Relaxed structures from a DFT study of an O vacancy near the interface of amorphous Al2O3 on amorphous InGaZnO4

They can include metastable forms and reference structures, such as a clean host or a free molecule. Learned potentials proposed many of the starting structures, and made any amorphous part.

A periodic cell (Al52Ga20In20O157Zn20, charge +2), relaxed in r2SCAN:
269
Lattice="11 0 0 0 11 0 0 0 25.6374" pbc="T T T"
O 0.325 10.079 0.12
Ga 8.294 3.629 0.21
O 7.683 9.592 0.233
In 2.596 4.076 0.43
Zn 3.596 0.399 0.688
O 5.74 7.29 0.736
Zn 7.607 0.502 1.003
In 9.486 9.03 1.039
O 5.715 3.195 1.12
Ga 5.707 5.365 1.069
In 3.607 7.618 1.126
O 1.369 7.792 1.1
O 9.209 4.976 1.159
O 3.847 5.475 1.25
In 0.048 6.07 1.165
Zn 10.797 2.639 1.579
O 8.832 2.346 1.662
Zn 1.403 9.799 1.776
O 3.328 9.83 1.798
O 1.075 4.113 2.009
O 3.517 1.842 2.17
O 0.706 0.963 2.349
Ga 5.372 1.956 2.393
O 6.257 0.349 2.458
O 9.626 7.355 2.453
O 8.9 10.517 2.465
O 6.474 5.584 2.838
Zn 8.483 5.631 2.897
O 4.321 7.63 3.149
Ga 10.359 0.164 3.363
Ga 2.188 1.48 3.394
O 1.114 6.438 3.415
O 0.347 9.524 3.436
Zn 8.417 2.728 3.528
O 6.22 2.703 3.835
Ga 1.48 4.624 3.789
Ga 10.798 7.7 3.832
In 4.044 9.699 3.798
Zn 5.3 4.533 4.017
In 7.412 10.706 4.181
O 9.158 4.327 4.274
O 3.371 4.843 4.334
Zn 2.99 6.789 4.28
O 1.503 2.835 4.382
In 6.078 7.285 4.357
O 9.723 1.406 4.549
O 2.693 0.166 4.576
O 5.917 9.361 4.603
O 7.958 6.878 5.102
O 2.814 8.505 5.164
Zn 1.258 9.613 5.221
O 8.86 9.964 5.531
O 10.799 7.975 5.612
Ga 5.88 2.426 5.701
Zn 0.001 3.014 5.655
O 0.966 4.905 5.744
O 6.214 4.268 5.767
O 6.917 0.94 5.889
In 8.325 4.976 6.06
O 4.932 6.704 6.065
In 2.811 3.898 6.249
O 4.159 2.21 6.272
In 9.713 0.529 6.651
Zn 2.761 0.796 6.684
Zn 0.442 6.478 6.744
In 8.814 8.171 6.675
O 0.737 10.655 6.753
In 3.861 8.187 6.986
O 1.505 2.445 7.098
O 9.71 2.655 7.066
O 4.201 10.318 7.193
Zn 5.625 5.353 7.43
O 9.567 6.209 7.376
In 6.443 10.781 7.637
O 1.75 7.678 7.676
O 7.055 8.75 7.754
O 3.958 4.359 7.91
O 7.496 4.485 7.936
Ga 0.808 9.303 8.029
O 8.438 0.407 8.328
O 6.035 1.886 8.456
Ga 4.337 2.655 8.536
O 10.093 8.858 8.493
In 8.081 2.583 8.572
In 0.32 3.003 8.76
O 3.326 1.128 8.996
Zn 8.711 5.505 9.073
O 4.193 8.34 9.066
Ga 3.893 10.24 9.11
O 5.81 6.123 9.244
O 10.964 1.025 9.365
O 1.978 9.758 9.396
Zn 2.247 7.604 9.648
In 6.309 8.141 9.631
O 9.558 3.802 9.677
O 5.699 10.424 9.739
Zn 1.679 0.568 10.031
O 1.701 3.89 10.024
Ga 9.957 7.907 10.107
O 8.295 7.049 10.207
In 9.381 0.19 10.372
O 4.539 3.395 10.357
Ga 4.696 5.27 10.395
O 0.461 6.928 10.417
Zn 6.022 1.294 10.473
O 7.927 1.725 10.604
O 3.19 6.383 10.795
Ga 2.893 3.022 11.213
O 9.721 9.357 11.262
In 1.188 5.315 11.621
O 2.196 1.4 11.653
In 9.175 3.002 11.716
O 3.395 9.347 11.817
O 5.908 8.483 11.941
O 5.441 5.925 12.037
Zn 7.513 6.35 11.981
Ga 4.226 7.516 11.975
O 5.216 1.219 12.203
O 0.016 3.6 12.321
O 10.08 0.995 12.373
Zn 4.989 10.332 12.37
O 8.163 4.644 12.451
O 2.83 4.217 12.579
Ga 0.861 1.274 12.895
Ga 9.794 8.954 13.069
O 8.299 7.79 13.229
Ga 2.265 9.119 13.276
O 0.527 8.28 13.396
Zn 4.361 4.892 13.451
O 3.245 7.358 13.499
Ga 5.976 2.017 13.634
O 0.516 5.61 13.635
O 7.845 2.197 13.706
Ga 6.681 8.468 13.77
O 1.47 10.764 13.803
O 5.892 3.818 13.988
Al 0.026 3.987 14.115
Al 7.734 4.1 14.075
O 6.247 10.221 14.053
O 0.656 2.304 14.387
O 9.5 10.025 14.531
Al 0.621 6.992 14.63
In 9.352 1.143 14.786
O 9.387 3.806 14.894
O 7.443 5.62 15.049
O 3.055 9.263 15.076
O 5.715 7.645 15.222
O 5.342 1.481 15.335
O 4.116 5.715 15.335
Al 3.615 7.539 15.307
Al 1.873 10.482 15.542
O 10.186 7.285 15.595
O 1.953 6.783 15.723
Al 6.195 10.964 15.659
O 3.033 3.391 15.751
Al 5.81 5.753 15.841
O 0.663 4.253 15.994
Al 2.444 5.054 16.045
Al 9.799 9.033 16.001
Al 1.355 2.51 16.078
Al 8.63 6.532 16.05
O 7.843 0.356 16.212
O 2.203 0.998 16.281
Al 4.59 2.795 16.342
O 8.166 8.303 16.326
O 0.427 9.726 16.34
O 10.488 1.896 16.589
Al 9.756 3.595 16.716
O 5.722 4.146 16.765
O 5.518 9.797 16.789
Al 6.501 8.269 16.927
O 8.913 5.19 17.213
O 8.043 2.857 17.283
O 3.94 7.701 17.272
O 6.642 6.441 17.377
Al 7.245 4.379 17.641
O 2.714 10.204 17.73
Al 7.9 1.186 17.774
O 2.495 5.226 17.821
Al 4.169 9.349 17.833
O 4.276 1.957 17.854
Al 0.964 9.623 18.041
Al 2.63 1.074 18.107
O 1.53 2.603 18.056
Al 2.703 6.901 18.295
O 10.319 3.554 18.532
O 1.362 7.994 18.539
O 6.475 0.578 18.636
Al 10.864 1.811 18.616
Al 1.147 4.334 18.648
O 10.181 9.135 18.569
O 6.748 8.556 18.707
O 0.846 0.23 18.84
O 9.297 0.856 18.802
O 0.115 5.784 18.903
Al 9.449 5.09 19.244
Al 7.204 6.845 19.153
Al 10.697 7.481 19.273
Al 5.091 1.576 19.399
O 7.447 4.804 19.352
O 8.941 6.879 19.361
O 4.543 9.401 19.631
Al 9.477 10.332 19.663
Al 6.385 10.023 19.768
O 3.351 0.942 19.856
O 3.421 6.79 19.92
O 1.882 4.278 20.335
O 5.928 6.466 20.346
O 5.895 2.904 20.39
O 0.477 1.91 20.519
O 7.993 10.186 20.524
Al 0.986 0.224 20.693
Al 4.803 7.818 20.722
Al 6.121 4.716 20.787
O 5.58 0.434 20.866
Al 3.806 10.563 20.935
O 9.757 4.715 20.972
Al 2.931 5.531 21.048
O 0.138 7.518 20.994
O 2.105 9.874 20.986
O 10.477 10.414 21.089
Al 1.318 3.053 21.475
O 6.138 8.847 21.471
O 4.356 4.647 21.647
Al 6.494 1.794 21.711
Al 0.043 5.807 21.83
Al 1.688 8.17 21.794
O 3.603 8.194 22.039
Al 7.561 9.598 22.124
O 8.16 2.348 22.17
O 1.811 6.284 22.177
O 7.145 4.9 22.321
O 2.722 2.429 22.433
Al 8.809 4.178 22.393
O 0.471 3.975 22.666
Al 10.516 10.103 22.817
O 3.949 10.924 22.766
O 0.947 0.445 22.918
Al 4.116 3.424 22.895
O 9.024 8.987 22.911
O 7.05 0.125 23.061
O 5.574 2.436 23.117
O 9.798 5.972 23.096
Al 2.596 0.876 23.319
O 0.741 8.809 23.268
Al 8.369 1.39 23.669
O 5.011 6.419 23.715
Al 4.188 7.921 23.665
Al 6.59 5.791 23.772
Al 9.27 7.446 23.788
Al 5.399 10.833 23.812
O 9.767 0.376 24
O 9.223 3.632 24.138
Al 10.986 3.886 24.32
O 7.59 7.192 24.287
O 5.424 9.13 24.266
O 3.989 3.466 24.67
Al 0.447 0.702 24.792
O 2.877 8.178 24.802
O 2.27 0.78 25.021
Al 5.638 2.587 25.031
Al 1.069 8.435 25.002
O 7.466 1.952 25.117
O 5.136 0.828 25.238
O 6.735 4.675 25.183
O 0.963 5.08 25.172
O 10.295 7.683 25.235
O 0.271 2.413 25.305
Al 6.624 8.321 25.293

A periodic cell (Al52Ga20In20O157Zn20, charge +2), relaxed in r2SCAN:
269
Lattice="11 0 0 0 11 0 0 0 25.6374" pbc="T T T"
O 0.299 10.065 0.136
Ga 8.26 3.696 0.174
O 7.619 9.386 0.226
Zn 6.908 0.108 0.58
In 2.591 3.83 0.645
O 5.66 7.178 0.705
Zn 3.563 0.632 0.758
O 9.142 5.044 1.122
Ga 5.613 5.295 1.112
In 3.516 7.537 1.116
O 1.326 7.777 1.113
In 9.474 9.027 1.079
O 5.608 3.197 1.16
In 0.051 6.019 1.154
O 3.76 5.415 1.275
Zn 10.659 2.618 1.662
O 3.335 9.921 1.707
O 8.508 2.559 1.818
Zn 1.424 9.876 1.763
O 3.085 2.162 1.892
O 0.835 4.162 2.174
Ga 6.57 2.174 2.262
O 6.274 0.382 2.399
O 0.56 0.992 2.417
O 9.696 7.325 2.471
O 8.918 10.45 2.512
O 6.465 5.531 2.857
Zn 8.489 5.685 2.901
O 4.317 7.674 3.083
Ga 2.117 1.61 3.335
O 0.428 9.505 3.428
Ga 10.334 0.069 3.478
O 1.26 6.487 3.521
In 4.088 9.758 3.668
Zn 8.627 2.83 3.808
Ga 1.537 4.667 3.842
Ga 10.899 7.697 3.818
O 6.654 2.774 3.953
Zn 5.318 4.353 4.056
In 7.446 10.671 4.111
O 3.421 4.877 4.305
Zn 3.093 6.83 4.344
In 6.069 7.27 4.287
O 2.696 0.208 4.412
O 9.414 4.459 4.439
O 1.515 2.865 4.534
O 5.935 9.362 4.519
O 9.82 1.471 4.582
O 8.001 6.949 4.987
O 2.928 8.61 5.152
Zn 1.331 9.643 5.21
O 9.048 10.012 5.387
O 4.253 2.284 5.51
Zn 10.829 3.337 5.501
O 10.886 7.971 5.603
O 7.061 0.891 5.813
O 6.292 4.332 5.801
Ga 6.019 2.435 5.927
O 1.099 4.905 5.909
O 4.956 6.756 6.028
In 8.301 5.16 6.078
In 2.931 3.821 6.189
Zn 3.156 0.819 6.324
In 9.823 0.578 6.591
In 8.952 8.244 6.593
O 0.781 10.7 6.704
Zn 0.537 6.52 6.789
In 3.921 8.261 6.965
O 10.139 2.623 7.146
O 4.306 10.427 7.208
Zn 5.649 5.385 7.41
O 9.626 6.293 7.385
O 2.422 2.236 7.627
O 7.185 8.76 7.62
In 6.567 10.793 7.555
O 1.819 7.775 7.667
O 4.062 4.362 7.834
O 5.943 2.049 7.925
O 7.639 4.499 7.95
Ga 0.89 9.441 8.045
O 8.541 0.516 8.267
O 10.178 8.941 8.497
Ga 4.165 2.644 8.599
In 8.079 2.604 8.573
In 0.515 2.841 8.794
O 4.347 8.37 9.025
Zn 8.899 5.47 9.089
Ga 4.088 10.235 9.134
O 5.9 6.142 9.207
O 2.137 9.772 9.365
O 0.184 0.89 9.461
In 6.469 8.149 9.531
Zn 2.276 7.615 9.605
O 6.007 10.366 9.624
O 3.892 1.033 9.651
O 9.646 3.707 9.691
O 1.759 3.882 10.061
Ga 10.013 7.948 10.08
O 8.368 7.046 10.186
In 9.414 0.225 10.311
Zn 1.912 0.441 10.255
O 4.565 3.476 10.353
Ga 4.754 5.338 10.362
O 0.487 6.915 10.387
Zn 5.891 1.174 10.541
O 7.796 1.734 10.534
O 3.249 6.449 10.753
O 9.714 9.382 11.237
Ga 2.973 3.057 11.288
In 1.152 5.29 11.618
In 9.124 2.987 11.701
O 2.203 1.488 11.781
O 3.36 9.429 11.827
O 5.479 5.98 12.018
Zn 7.541 6.382 11.971
Ga 4.239 7.583 11.953
O 5.875 8.564 11.998
O 10.007 1.011 12.279
O 5.172 1.238 12.312
O 0.007 3.537 12.359
O 8.186 4.667 12.456
O 2.824 4.296 12.608
Zn 4.911 10.366 12.553
Ga 0.755 1.356 12.87
Ga 9.756 9.002 13.045
O 8.275 7.824 13.227
Ga 2.206 9.144 13.258
Zn 4.384 4.973 13.428
O 0.481 8.294 13.376
O 3.24 7.402 13.47
O 0.399 5.622 13.597
Ga 5.98 2.049 13.693
O 7.849 2.223 13.727
Ga 6.652 8.489 13.784
O 1.37 10.794 13.764
O 5.887 3.857 13.985
Al 10.958 3.998 14.141
Al 7.718 4.144 14.079
O 6.228 10.243 14.124
O 0.477 2.251 14.444
O 9.456 10.059 14.521
Al 0.558 6.997 14.599
In 9.33 1.168 14.847
O 9.332 3.857 14.943
O 7.403 5.662 15.054
O 2.98 9.295 15.063
O 5.673 7.671 15.24
O 4.079 5.738 15.326
Al 3.562 7.565 15.289
O 5.339 1.518 15.388
Al 1.784 10.518 15.495
O 10.145 7.309 15.592
O 1.906 6.786 15.668
Al 6.171 10.991 15.719
O 2.987 3.393 15.75
Al 5.767 5.786 15.847
O 0.64 4.269 15.959
Al 2.409 5.067 16.025
Al 9.749 9.056 15.989
Al 1.294 2.525 16.101
Al 8.596 6.554 16.056
O 7.825 0.37 16.26
O 2.135 1.006 16.284
O 8.124 8.321 16.337
O 0.368 9.759 16.34
Al 4.543 2.821 16.365
O 10.426 1.925 16.656
Al 9.68 3.614 16.754
O 5.669 4.178 16.774
O 5.472 9.812 16.819
Al 6.459 8.285 16.941
O 8.863 5.221 17.234
O 7.981 2.887 17.316
O 3.873 7.72 17.265
O 6.593 6.456 17.395
Al 7.186 4.419 17.656
Al 7.854 1.216 17.816
O 2.44 5.246 17.806
Al 4.112 9.36 17.842
O 2.668 10.23 17.76
O 4.22 1.978 17.869
Al 0.92 9.649 18.04
Al 2.577 1.086 18.117
O 1.484 2.626 18.066
Al 2.653 6.914 18.301
O 10.276 3.584 18.549
O 1.317 8.016 18.533
O 6.42 0.59 18.65
Al 10.812 1.833 18.639
O 10.136 9.154 18.576
Al 1.101 4.357 18.656
O 6.702 8.568 18.724
O 9.241 0.885 18.848
O 0.791 0.25 18.853
O 0.071 5.811 18.896
Al 7.162 6.861 19.174
Al 9.409 5.118 19.256
Al 10.657 7.505 19.277
Al 5.037 1.586 19.409
O 7.406 4.829 19.366
O 8.899 6.901 19.389
O 4.493 9.407 19.642
Al 9.423 10.341 19.671
Al 6.332 10.034 19.783
O 3.308 0.958 19.865
O 3.376 6.787 19.923
O 1.822 4.295 20.348
O 5.864 2.912 20.378
O 5.881 6.473 20.363
O 0.42 1.921 20.527
O 7.94 10.186 20.535
Al 0.917 0.232 20.714
Al 4.753 7.823 20.729
Al 6.081 4.717 20.783
O 5.535 0.444 20.887
Al 3.742 10.57 20.93
O 9.742 4.717 20.973
O 0.109 7.522 20.996
O 2.046 9.883 20.987
Al 2.893 5.53 21.062
O 10.417 10.405 21.099
Al 1.263 3.06 21.485
O 6.08 8.855 21.484
Al 6.458 1.816 21.705
O 4.312 4.633 21.658
Al 0.014 5.816 21.833
Al 1.641 8.179 21.803
O 3.545 8.199 22.037
Al 7.52 9.579 22.129
O 8.13 2.325 22.191
O 1.772 6.28 22.193
O 7.124 4.863 22.297
O 2.671 2.429 22.426
Al 8.809 4.175 22.401
O 0.41 3.935 22.703
Al 10.458 10.084 22.825
O 3.871 10.92 22.764
O 0.876 0.45 22.91
Al 4.058 3.415 22.922
O 8.972 8.952 22.915
O 7.008 0.08 23.099
O 5.527 2.42 23.109
O 9.777 5.968 23.094
Al 2.521 0.883 23.312
O 0.697 8.812 23.278
Al 8.322 1.361 23.688
Al 6.532 5.723 23.736
O 4.986 6.42 23.672
Al 4.117 7.892 23.658
Al 9.229 7.421 23.802
Al 5.326 10.79 23.76
O 9.708 0.327 24.011
O 9.194 3.654 24.149
O 7.554 7.089 24.26
O 5.367 9.093 24.265
Al 10.975 3.815 24.372
O 3.957 3.426 24.692
Al 0.386 0.674 24.821
O 2.813 8.126 24.794
O 2.215 0.809 25.008
Al 5.619 2.645 25.015
Al 1.02 8.426 25.017
O 7.426 1.946 25.131
O 6.63 4.578 25.131
O 5.183 0.769 25.249
O 10.254 7.678 25.243
Al 6.537 8.163 25.235
O 1.01 4.91 25.269
O 0.082 2.336 25.397

A periodic cell (Al52Ga20In20O157Zn20, charge +1, net moment 1 μB), relaxed in r2SCAN:
269
Lattice="11 0 0 0 11 0 0 0 25.6374" pbc="T T T"
O 0.338 10.094 0.099
Ga 8.29 3.641 0.208
O 7.684 9.606 0.228
In 2.607 4.031 0.477
Zn 3.595 0.41 0.671
O 5.726 7.292 0.707
Zn 7.606 0.522 1.019
In 9.487 9.042 1.047
O 5.726 3.209 1.109
O 9.209 4.996 1.13
Ga 5.705 5.368 1.066
In 3.598 7.62 1.126
O 1.372 7.806 1.093
O 3.845 5.476 1.249
In 0.063 6.073 1.171
Zn 10.783 2.646 1.587
O 8.816 2.365 1.659
Zn 1.396 9.813 1.778
O 3.321 9.852 1.78
O 1.054 4.124 2.03
O 3.473 1.916 2.102
O 0.694 0.972 2.346
O 6.217 0.364 2.442
Ga 5.338 1.977 2.379
O 9.629 7.363 2.447
O 8.896 10.546 2.46
O 6.474 5.6 2.824
Zn 8.482 5.642 2.878
O 4.323 7.654 3.14
Ga 10.353 0.173 3.383
Ga 2.181 1.51 3.372
O 1.117 6.461 3.417
O 0.345 9.534 3.436
Zn 8.438 2.732 3.541
O 6.145 2.719 3.839
Ga 1.471 4.647 3.808
Ga 10.789 7.711 3.838
In 4.053 9.73 3.78
Zn 5.291 4.563 4.014
In 7.393 10.738 4.181
O 9.154 4.352 4.26
Zn 2.991 6.823 4.282
O 1.53 2.855 4.396
O 3.363 4.879 4.351
In 6.085 7.308 4.359
O 2.717 0.212 4.559
O 9.761 1.447 4.561
O 5.913 9.383 4.616
O 7.969 6.907 5.103
O 2.824 8.544 5.16
Zn 1.255 9.63 5.223
O 8.87 9.995 5.516
O 10.808 8.002 5.617
Ga 5.877 2.458 5.706
Zn 0.015 3.014 5.66
O 6.218 4.299 5.763
O 0.953 4.921 5.754
O 6.924 0.977 5.899
In 8.332 5.004 6.054
O 4.94 6.736 6.072
In 2.813 3.941 6.271
O 4.173 2.246 6.355
In 9.716 0.55 6.651
Zn 2.753 0.816 6.658
In 8.816 8.203 6.672
Zn 0.443 6.5 6.754
O 0.756 10.682 6.761
In 3.87 8.226 6.984
O 1.52 2.467 7.112
O 9.726 2.674 7.086
O 4.199 10.359 7.208
Zn 5.634 5.385 7.428
O 9.569 6.243 7.384
In 6.444 10.816 7.648
O 1.758 7.7 7.68
O 7.06 8.787 7.757
O 3.962 4.406 7.936
O 7.5 4.509 7.933
Ga 0.818 9.326 8.034
O 8.447 0.429 8.34
O 6.048 1.908 8.479
Ga 4.341 2.673 8.51
O 10.101 8.893 8.511
In 8.089 2.608 8.575
In 0.32 3.032 8.764
O 3.343 1.159 9.051
Zn 8.707 5.537 9.068
O 4.199 8.37 9.071
Ga 3.897 10.273 9.123
O 5.829 6.15 9.252
O 10.958 1.077 9.437
O 1.982 9.781 9.409
Zn 2.259 7.631 9.65
In 6.316 8.171 9.628
O 9.556 3.837 9.684
O 5.7 10.45 9.773
Zn 1.681 0.59 10.042
O 1.712 3.905 10.028
Ga 9.97 7.932 10.116
O 8.305 7.078 10.219
In 9.364 0.199 10.379
O 4.558 3.411 10.355
Ga 4.701 5.286 10.382
O 0.475 6.957 10.436
Zn 6.01 1.352 10.476
O 7.933 1.745 10.625
O 3.199 6.402 10.795
Ga 2.911 3.028 11.203
O 9.739 9.381 11.285
In 1.211 5.333 11.618
O 2.2 1.417 11.671
In 9.183 3.033 11.709
O 3.405 9.36 11.826
O 5.445 5.941 12.036
Zn 7.512 6.365 11.97
Ga 4.233 7.53 11.978
O 5.916 8.498 11.955
O 5.214 1.243 12.214
O 0.009 3.646 12.318
Zn 5.018 10.349 12.331
O 10.074 1.03 12.466
O 8.153 4.658 12.457
O 2.846 4.226 12.57
Ga 0.879 1.294 12.918
Ga 9.805 8.955 13.084
O 8.309 7.792 13.242
Ga 2.281 9.138 13.284
Zn 4.365 4.913 13.444
O 0.544 8.294 13.412
O 3.258 7.373 13.509
Ga 5.965 2.042 13.645
O 7.828 2.222 13.734
O 0.578 5.623 13.657
Ga 6.69 8.482 13.769
O 1.478 10.779 13.822
O 5.887 3.843 14.011
Al 0.048 4.011 14.108
Al 7.741 4.11 14.08
O 6.265 10.237 14.053
O 0.747 2.372 14.378
Al 0.647 7.01 14.644
O 9.509 10.017 14.55
In 9.347 1.137 14.754
O 9.41 3.832 14.884
O 7.454 5.625 15.061
O 3.073 9.279 15.088
O 5.728 7.656 15.227
O 5.342 1.492 15.345
O 4.124 5.73 15.344
Al 3.632 7.555 15.313
O 10.205 7.292 15.605
Al 1.888 10.495 15.554
Al 6.204 10.976 15.655
O 3.046 3.411 15.77
Al 5.819 5.757 15.843
O 1.97 6.808 15.751
O 0.67 4.274 16.035
Al 8.647 6.538 16.048
Al 9.815 9.038 16.022
Al 1.374 2.529 16.08
Al 2.455 5.073 16.057
O 7.851 0.364 16.207
O 2.216 1.012 16.292
O 8.181 8.303 16.339
Al 4.6 2.808 16.351
O 0.447 9.732 16.35
O 10.502 1.904 16.561
Al 9.78 3.607 16.703
O 5.73 4.155 16.777
O 5.532 9.808 16.789
Al 6.512 8.275 16.925
O 8.925 5.2 17.214
O 8.058 2.869 17.272
O 3.957 7.716 17.279
O 6.645 6.448 17.382
Al 7.26 4.389 17.639
O 2.727 10.217 17.739
Al 7.911 1.199 17.764
O 2.515 5.24 17.833
Al 4.184 9.364 17.833
O 4.285 1.97 17.862
Al 2.639 1.087 18.116
O 1.538 2.612 18.064
Al 0.98 9.637 18.052
Al 2.716 6.917 18.296
O 10.326 3.559 18.528
O 1.373 8.007 18.548
O 6.488 0.591 18.63
Al 10.877 1.822 18.621
Al 1.151 4.349 18.634
O 10.187 9.142 18.559
O 6.758 8.568 18.706
O 9.309 0.866 18.79
O 0.855 0.241 18.852
O 0.117 5.796 18.883
Al 9.457 5.099 19.238
Al 7.212 6.854 19.151
Al 10.704 7.489 19.27
Al 5.103 1.585 19.401
O 7.46 4.812 19.351
O 8.948 6.889 19.363
O 4.555 9.411 19.629
Al 9.487 10.343 19.653
Al 6.396 10.035 19.765
O 3.362 0.954 19.86
O 3.431 6.806 19.923
O 1.875 4.299 20.331
O 5.937 6.475 20.342
O 5.909 2.912 20.385
O 0.476 1.926 20.519
O 8.004 10.199 20.517
Al 0.989 0.24 20.719
Al 4.816 7.828 20.725
Al 6.131 4.723 20.783
O 5.592 0.442 20.859
Al 3.811 10.566 20.931
O 9.773 4.726 20.966
Al 2.937 5.542 21.043
O 0.147 7.522 20.991
O 2.109 9.878 20.971
O 10.48 10.416 21.082
Al 1.318 3.072 21.473
O 6.153 8.858 21.463
O 4.362 4.654 21.633
Al 6.506 1.802 21.71
Al 0.054 5.817 21.834
Al 1.698 8.183 21.789
O 3.613 8.22 22.033
Al 7.57 9.616 22.12
O 8.171 2.364 22.155
O 1.823 6.299 22.176
O 7.156 4.914 22.312
O 2.728 2.451 22.421
Al 8.822 4.195 22.389
O 0.477 3.991 22.67
Al 10.518 10.107 22.81
O 3.958 10.941 22.753
O 0.964 0.459 22.874
Al 4.121 3.444 22.895
O 9.029 8.995 22.906
O 7.059 0.147 23.048
O 5.58 2.455 23.105
O 9.797 5.982 23.091
Al 2.607 0.898 23.301
O 0.749 8.824 23.257
Al 8.39 1.425 23.665
O 5.017 6.434 23.673
Al 4.193 7.935 23.661
Al 6.594 5.805 23.762
Al 9.272 7.456 23.791
Al 5.408 10.849 23.803
O 9.784 0.393 23.975
O 9.232 3.624 24.125
Al 10.997 3.889 24.329
O 7.591 7.205 24.281
O 5.433 9.145 24.252
O 3.993 3.478 24.666
Al 0.455 0.711 24.785
O 2.88 8.187 24.791
O 2.273 0.798 24.995
Al 5.644 2.605 25.021
Al 1.072 8.449 24.998
O 7.469 1.964 25.105
O 5.132 0.848 25.22
O 6.731 4.682 25.163
O 0.985 5.066 25.187
O 10.302 7.699 25.226
O 0.267 2.412 25.309
Al 6.627 8.336 25.291
